Relaxed structures from a DFT study of these cases:
- the Ti-O pair (Ti on Ir's site and O off-centre on a vacant Ir site) in Ir (Fm-3m); 108-site supercell
- Ti on Ir's site in Ir (Fm-3m); 108-site supercell
- O off-centre on a vacant Ir site in Ir (Fm-3m); 108-site supercell

They can include metastable forms, forms that only their symmetry keeps from distorting, and reference structures, such as a clean host or a free molecule. Many lattices were held, and may come from another functional. Learned potentials proposed many of the starting structures, and made any amorphous part.

A supercell with Ti in place of Ir and O in place of Ir (106 Ir, 1 O and 1 Ti atoms), relaxed in r2SCAN:
108
Lattice="0 -11.5579 0 -11.5579 0 0 0 0 -11.5579" pbc="T T T"
Ir -3.85 -3.843 -11.556
Ir -5.77 -1.924 -11.556
Ir -3.823 -11.551 -11.531
Ir -9.64 -9.63 -11.548
Ir -11.556 -7.714 -11.548
Ir -1.919 -1.897 -11.531
Ti -11.554 -9.627 -9.666
Ir -5.758 -11.555 -9.635
Ir -7.714 -9.632 -9.636
Ir -3.869 -9.629 -9.649
Ir -9.629 -7.703 -9.636
Ir -5.783 -7.703 -9.632
Ir -1.93 -7.721 -9.646
Ir -7.681 -5.755 -9.628
Ir -3.873 -5.76 -9.633
Ir -0.001 -5.787 -9.636
Ir -9.63 -3.856 -9.632
Ir -5.77 -3.844 -9.628
Ir -1.924 -3.832 -9.635
Ir -11.556 -1.943 -9.649
Ir -7.686 -1.946 -9.633
Ir -3.824 -1.898 -9.625
Ir -9.647 -0.003 -9.646
O -1.239 -10.871 -9.019
Ir -9.642 -9.634 -7.721
Ir -5.783 -9.628 -7.706
Ir -2.03 -9.585 -7.681
Ir -7.715 -7.709 -7.706
Ir -3.859 -7.693 -7.706
Ir -0.003 -7.716 -7.721
Ir -9.635 -5.789 -7.706
Ir -5.779 -5.782 -7.697
Ir -1.927 -5.778 -7.707
Ir -11.554 -3.856 -7.706
Ir -7.709 -3.853 -7.697
Ir -3.852 -3.85 -7.704
Ir -9.619 -1.933 -7.706
Ir -5.776 -1.925 -7.704
Ir -1.938 -1.94 -7.706
Ir -11.511 -0.103 -7.681
Ir -7.704 -0.001 -7.707
Ir -3.867 -0.012 -7.706
Ir -9.63 -11.555 -5.781
Ir -5.777 -11.556 -5.782
Ir -7.696 -9.635 -5.766
Ir -3.867 -9.633 -5.761
Ir -0.001 -9.633 -5.784
Ir -9.634 -7.708 -5.782
Ir -5.782 -7.702 -5.776
Ir -1.923 -7.703 -5.781
Ir -7.708 -5.781 -5.784
Ir -3.852 -5.775 -5.775
Ir -0.003 -5.77 -5.766
Ir -9.628 -3.856 -5.776
Ir -5.78 -3.854 -5.781
Ir -1.925 -3.851 -5.782
Ir -7.701 -1.925 -5.775
Ir -3.858 -1.931 -5.777
Ir -0.001 -1.941 -5.761
Ir -1.94 -0.014 -5.79
Ir -0.002 -11.557 -3.854
Ir -9.632 -9.635 -3.858
Ir -1.925 -9.633 -3.854
Ir -7.705 -7.701 -3.855
Ir -3.852 -7.695 -3.853
Ir -0.004 -7.705 -3.858
Ir -9.627 -5.779 -3.855
Ir -5.781 -5.777 -3.853
Ir -7.703 -3.854 -3.853
Ir -3.855 -3.854 -3.85
Ir -9.621 -1.926 -3.853
Ir -5.78 -1.929 -3.85
Ir -1.928 -1.928 -3.851
Ir -3.854 -0.002 -3.851
Ir -5.785 -9.627 -3.847
Ir -1.928 -5.765 -3.84
Ir -11.553 -3.858 -3.847
Ir -7.691 -0.002 -3.84
Ir -11.555 -9.629 -1.919
Ir -7.696 -9.629 -1.943
Ir -3.871 -9.628 -1.944
Ir -9.633 -7.706 -1.927
Ir -5.78 -7.701 -1.93
Ir -1.927 -7.706 -1.923
Ir -11.555 -5.77 -1.943
Ir -7.706 -5.78 -1.926
Ir -3.851 -5.776 -1.927
Ir -9.627 -3.854 -1.93
Ir -5.774 -3.848 -1.924
Ir -1.929 -3.839 -1.914
Ir -11.555 -1.945 -1.944
Ir -7.702 -1.925 -1.927
Ir -3.848 -1.922 -1.922
Ir -9.632 -0.001 -1.923
Ir -5.765 -0.003 -1.914
Ir -1.929 -0.003 -1.902
Ir -5.782 -9.63 -0.004
Ir -1.93 -9.63 -0.025
Ir -7.706 -7.7 -0.004
Ir -3.856 -7.703 -0.003
Ir -9.627 -5.78 -0.004
Ir -5.78 -5.772 -0.007
Ir -1.928 -5.78 -0.003
Ir -11.556 -3.855 -0.004
Ir -7.698 -3.854 -0.007
Ir -9.629 -1.929 -0.003
Ir -11.556 -0.004 -0.025
Ir -7.706 -0.002 -0.003

A supercell with Ti in place of Ir and O in place of Ir (106 Ir, 1 O and 1 Ti atoms), relaxed in r2SCAN:
108
Lattice="0 -11.5579 0 -11.5579 0 0 0 0 -11.5579" pbc="T T T"
Ir -9.628 -5.781 -11.556
Ir -7.704 -3.851 -11.556
Ir -1.921 -9.624 -11.542
Ir -0.003 -7.711 -11.545
Ir -1.925 -5.778 -11.549
O -10.292 -0.576 -10.248
Ir -5.799 -11.55 -9.629
Ir -1.909 -11.54 -9.622
Ti -11.499 -9.673 -9.616
Ir -7.749 -9.66 -9.635
Ir -3.848 -9.63 -9.632
Ir -9.636 -7.739 -9.631
Ir -5.791 -7.718 -9.634
Ir -1.906 -7.725 -9.634
Ir -11.552 -5.788 -9.63
Ir -7.686 -5.767 -9.63
Ir -3.889 -5.779 -9.634
Ir -5.776 -3.856 -9.632
Ir -1.924 -3.853 -9.63
Ir -9.623 -3.846 -9.618
Ir -7.686 -1.924 -9.616
Ir -3.869 -1.942 -9.63
Ir -0.03 -1.946 -9.538
Ir -0.002 -11.543 -7.663
Ir -9.641 -9.656 -7.711
Ir -5.784 -9.632 -7.708
Ir -1.917 -9.629 -7.719
Ir -7.711 -7.712 -7.708
Ir -3.849 -7.704 -7.706
Ir -0.002 -7.718 -7.721
Ir -9.629 -5.786 -7.704
Ir -5.776 -5.783 -7.697
Ir -1.931 -5.788 -7.708
Ir -7.701 -3.854 -7.699
Ir -3.856 -3.86 -7.7
Ir -0.001 -3.86 -7.7
Ir -9.615 -1.925 -7.683
Ir -5.781 -1.928 -7.703
Ir -1.935 -1.925 -7.7
Ir -7.73 -0.005 -7.728
Ir -3.853 -0.002 -7.703
Ir -7.687 -9.632 -5.766
Ir -3.867 -9.63 -5.768
Ir -0.001 -9.63 -5.787
Ir -9.633 -7.711 -5.789
Ir -5.781 -7.705 -5.782
Ir -1.923 -7.705 -5.779
Ir -7.705 -5.783 -5.777
Ir -3.85 -5.783 -5.781
Ir -0.005 -5.766 -5.77
Ir -9.628 -3.855 -5.78
Ir -5.778 -3.85 -5.777
Ir -1.932 -3.856 -5.773
Ir -7.705 -1.928 -5.777
Ir -3.85 -1.93 -5.779
Ir -0.002 -1.948 -5.759
Ir -9.626 0 -5.798
Ir -5.792 -0.007 -5.796
Ir -1.933 -0.003 -5.775
Ir -11.556 -11.555 -3.855
Ir -9.631 -9.626 -3.858
Ir -5.771 -9.629 -3.857
Ir -1.934 -9.632 -3.856
Ir -7.699 -7.695 -3.856
Ir -3.853 -7.7 -3.854
Ir -0.005 -7.702 -3.851
Ir -9.632 -5.79 -3.867
Ir -5.776 -5.778 -3.852
Ir -1.929 -5.778 -3.853
Ir -7.705 -3.86 -3.853
Ir -3.853 -3.854 -3.851
Ir -9.628 -1.926 -3.853
Ir -7.698 -0.002 -3.856
Ir -3.873 -0.006 -3.871
Ir -11.553 -3.858 -3.846
Ir -5.779 -1.932 -3.847
Ir -1.931 -1.924 -3.846
Ir -7.681 -9.625 -1.95
Ir -1.929 -11.557 -1.928
Ir -9.616 -11.545 -1.923
Ir -3.866 -9.631 -1.942
Ir -0.001 -9.622 -1.933
Ir -9.633 -7.697 -1.93
Ir -5.777 -7.699 -1.924
Ir -1.93 -7.699 -1.927
Ir -11.552 -5.759 -1.934
Ir -7.707 -5.779 -1.93
Ir -3.85 -5.78 -1.922
Ir -5.776 -3.852 -1.927
Ir -1.93 -3.854 -1.927
Ir -9.627 -3.845 -1.916
Ir -7.705 -1.924 -1.931
Ir -3.845 -1.919 -1.925
Ir -0.004 -1.945 -1.948
Ir -5.777 -0.004 -1.923
Ir -0.04 -11.46 -0.058
Ir -7.686 -11.539 -0.002
Ir -9.62 -9.603 -0.031
Ir -5.778 -9.628 0
Ir -7.706 -7.705 -0.001
Ir -3.845 -7.703 -0.002
Ir -5.781 -5.773 -0.01
Ir -3.846 -3.852 0
Ir -0.004 -3.857 0.001
Ir -9.554 -1.933 -0.014
Ir -5.78 -1.927 -0.002
Ir -1.929 -1.927 -0.001
Ir -3.851 -0.001 0.001

A supercell with Ti in place of Ir and O in place of Ir (106 Ir, 1 O and 1 Ti atoms), relaxed in r2SCAN:
108
Lattice="0 -11.5579 0 -11.5579 0 0 0 0 -11.5579" pbc="T T T"
Ir -9.646 -9.631 -11.552
Ir -1.929 -1.919 -11.556
Ir -3.851 -11.526 -11.526
Ir -0.009 -11.544 -11.544
Ir -1.939 -9.627 -11.539
Ir -0.002 -7.714 -11.549
Ir -5.813 -7.675 -9.726
Ir -9.646 -11.552 -9.631
Ir -1.939 -11.539 -9.627
Ir -7.707 -9.645 -9.645
Ti -0.019 -9.634 -9.634
Ir -9.641 -7.714 -9.633
Ir -1.895 -7.702 -9.646
Ir -7.689 -5.765 -9.633
Ir -3.855 -5.771 -9.645
Ir 0 -5.788 -9.63
Ir -5.776 -3.852 -9.633
Ir -9.65 -3.835 -9.628
Ir -1.922 -3.85 -9.632
Ir -7.692 -1.941 -9.63
Ir -3.867 -1.92 -9.635
Ir -0.013 -1.906 -9.628
Ir -5.782 -0.022 -9.647
O -4.491 -8.993 -8.993
Ir -0.002 -11.549 -7.714
Ir -5.813 -9.726 -7.675
Ir -9.641 -9.633 -7.714
Ir -1.895 -9.646 -7.702
Ir -7.712 -7.704 -7.704
Ir -3.755 -7.674 -7.674
Ir 0 -7.715 -7.715
Ir -9.623 -5.782 -7.711
Ir -5.779 -5.777 -7.701
Ir -1.92 -5.774 -7.705
Ir -11.556 -3.856 -7.702
Ir -7.705 -3.86 -7.708
Ir -3.852 -3.852 -7.703
Ir -9.628 -1.925 -7.699
Ir -5.781 -1.928 -7.699
Ir -1.926 -1.925 -7.702
Ir -7.716 -0.005 -7.706
Ir -3.831 -0.017 -7.711
Ir -7.689 -9.633 -5.765
Ir -3.855 -9.645 -5.771
Ir 0 -9.63 -5.788
Ir -9.623 -7.711 -5.782
Ir -5.779 -7.701 -5.777
Ir -1.92 -7.705 -5.774
Ir -11.552 -5.763 -5.763
Ir -7.707 -5.781 -5.781
Ir -3.85 -5.781 -5.781
Ir -9.627 -3.854 -5.779
Ir -5.774 -3.86 -5.778
Ir -1.93 -3.851 -5.773
Ir -11.556 -1.943 -5.766
Ir -7.709 -1.93 -5.779
Ir -3.853 -1.925 -5.781
Ir -9.634 0 -5.774
Ir -5.78 -0.01 -5.772
Ir -1.923 -0.005 -5.777
Ir -5.776 -9.633 -3.852
Ir -11.556 -7.702 -3.856
Ir -7.705 -7.708 -3.86
Ir -3.852 -7.703 -3.852
Ir -9.627 -5.779 -3.854
Ir -5.774 -5.778 -3.86
Ir -1.93 -5.773 -3.851
Ir -7.703 -3.854 -3.854
Ir 0.001 -3.852 -3.852
Ir -9.629 -1.928 -3.852
Ir -5.785 -1.928 -3.856
Ir -7.713 -0.003 -3.85
Ir -9.65 -9.628 -3.835
Ir -1.922 -9.632 -3.85
Ir -3.855 -3.835 -3.835
Ir -1.928 -1.929 -3.849
Ir -11.554 0 -3.849
Ir -3.853 -0.008 -3.849
Ir -1.929 -11.556 -1.919
Ir -7.692 -9.63 -1.941
Ir -3.867 -9.635 -1.92
Ir -0.013 -9.628 -1.906
Ir -9.628 -7.699 -1.925
Ir -5.781 -7.699 -1.928
Ir -1.926 -7.702 -1.925
Ir -11.556 -5.766 -1.943
Ir -7.709 -5.779 -1.93
Ir -3.853 -5.781 -1.925
Ir -9.629 -3.852 -1.928
Ir -5.785 -3.856 -1.928
Ir -1.928 -3.849 -1.929
Ir -7.706 -1.926 -1.926
Ir -3.855 -1.911 -1.911
Ir -0.003 -1.938 -1.938
Ir -9.636 -0.002 -1.927
Ir -5.781 -0.005 -1.926
Ir -5.782 -9.647 -0.022
Ir -7.716 -7.706 -0.005
Ir -3.831 -7.711 -0.017
Ir -9.634 -5.774 0
Ir -5.78 -5.772 -0.01
Ir -1.923 -5.777 -0.005
Ir -7.713 -3.85 -0.003
Ir -11.554 -3.849 0
Ir -3.853 -3.849 -0.008
Ir -9.636 -1.927 -0.002
Ir -5.781 -1.926 -0.005
Ir -7.713 -0.005 -0.005

A supercell with Ti in place of Ir and O in place of Ir (106 Ir, 1 O and 1 Ti atoms), relaxed in r2SCAN:
108
Lattice="0 -11.5579 0 -11.5579 0 0 0 0 -11.5579" pbc="T T T"
Ir -3.864 -11.544 -11.557
Ir -5.806 -9.604 -11.555
Ir -1.922 -9.635 -11.553
Ir -11.556 -11.547 -11.549
O -8.36 -7.069 -10.913
Ir -9.643 -11.551 -9.629
Ir -5.778 -11.556 -9.631
Ir -1.915 -11.551 -9.628
Ir -7.702 -9.65 -9.632
Ir -3.846 -9.632 -9.631
Ti -0.002 -9.627 -9.633
Ir -9.682 -7.809 -9.586
Ir -5.759 -7.721 -9.633
Ir -1.918 -7.717 -9.632
Ir -3.866 -5.762 -9.63
Ir -0.002 -5.788 -9.631
Ir -7.604 -5.744 -9.6
Ir -1.918 -3.853 -9.637
Ir -9.634 -3.85 -9.631
Ir -5.768 -3.84 -9.633
Ir -7.689 -1.94 -9.633
Ir -3.861 -1.938 -9.627
Ir -0.001 -1.926 -9.637
Ir -0.002 -11.552 -7.712
Ir -9.641 -9.64 -7.702
Ir -5.775 -9.635 -7.702
Ir -1.918 -9.632 -7.71
Ir -7.693 -7.716 -7.709
Ir -3.85 -7.704 -7.706
Ir -0.002 -7.713 -7.712
Ir -9.631 -5.779 -7.698
Ir -5.774 -5.778 -7.695
Ir -1.918 -5.786 -7.705
Ir -7.704 -3.855 -7.706
Ir -3.847 -3.85 -7.701
Ir 0 -3.853 -7.706
Ir -9.627 -1.932 -7.707
Ir -5.778 -1.923 -7.695
Ir -1.924 -1.924 -7.704
Ir -7.709 0.001 -7.706
Ir -3.848 0 -7.707
Ir -7.69 -9.636 -5.761
Ir -3.864 -9.633 -5.76
Ir -0.007 -9.632 -5.782
Ir -9.629 -7.706 -5.779
Ir -5.774 -7.702 -5.775
Ir -1.945 -7.703 -5.763
Ir -7.705 -5.781 -5.779
Ir -3.85 -5.775 -5.785
Ir 0.001 -5.769 -5.77
Ir -9.622 -3.853 -5.785
Ir -1.928 -3.853 -5.78
Ir -5.777 -3.845 -5.777
Ir -11.556 -1.942 -5.766
Ir -7.709 -1.909 -5.766
Ir -3.849 -1.923 -5.781
Ir -9.636 -0.003 -5.783
Ir -5.776 -0.007 -5.776
Ir -1.926 -0.001 -5.78
Ir -9.632 -9.633 -3.853
Ir -1.93 -9.634 -3.856
Ir -0.001 -7.705 -3.853
Ir -9.63 -5.778 -3.854
Ir -5.778 -5.776 -3.853
Ir -1.928 -5.774 -3.853
Ir -7.705 -3.852 -3.853
Ir -3.85 -3.855 -3.854
Ir -0.001 -3.85 -3.857
Ir -9.632 -1.93 -3.853
Ir -5.777 -1.923 -3.856
Ir -1.931 -1.925 -3.855
Ir -11.555 -0.002 -3.854
Ir -7.709 -11.552 -3.842
Ir -5.781 -9.629 -3.848
Ir -7.703 -7.704 -3.832
Ir -3.866 -7.698 -3.841
Ir -3.857 0 -3.85
Ir -5.781 -11.557 -1.925
Ir -7.695 -9.608 -1.916
Ir -3.876 -9.628 -1.94
Ir -0.003 -9.637 -1.923
Ir -9.631 -7.723 -1.942
Ir -5.808 -7.696 -1.897
Ir -1.93 -7.706 -1.929
Ir -7.691 -5.782 -1.943
Ir -3.851 -5.779 -1.926
Ir -0.008 -5.763 -1.947
Ir -9.628 -3.846 -1.93
Ir -5.775 -3.848 -1.931
Ir -1.933 -3.846 -1.928
Ir -7.706 -1.922 -1.929
Ir -3.848 -1.921 -1.928
Ir -0.006 -1.939 -1.941
Ir -9.633 -0.003 -1.927
Ir -1.93 -0.003 -1.926
Ir -9.668 -5.75 -0.098
Ir -7.705 -11.537 -0.002
Ir -9.641 -9.654 -0.005
Ir -11.554 -7.73 -0.005
Ir -3.87 -7.707 -0.003
Ir -5.764 -5.783 -0.018
Ir -1.927 -5.783 -0.001
Ir -7.692 -3.859 -0.014
Ir -3.852 -3.851 -0.003
Ir 0 -3.853 0
Ir -9.629 -1.923 0
Ir -5.775 -1.923 -0.005
Ir -1.945 -1.907 0.001
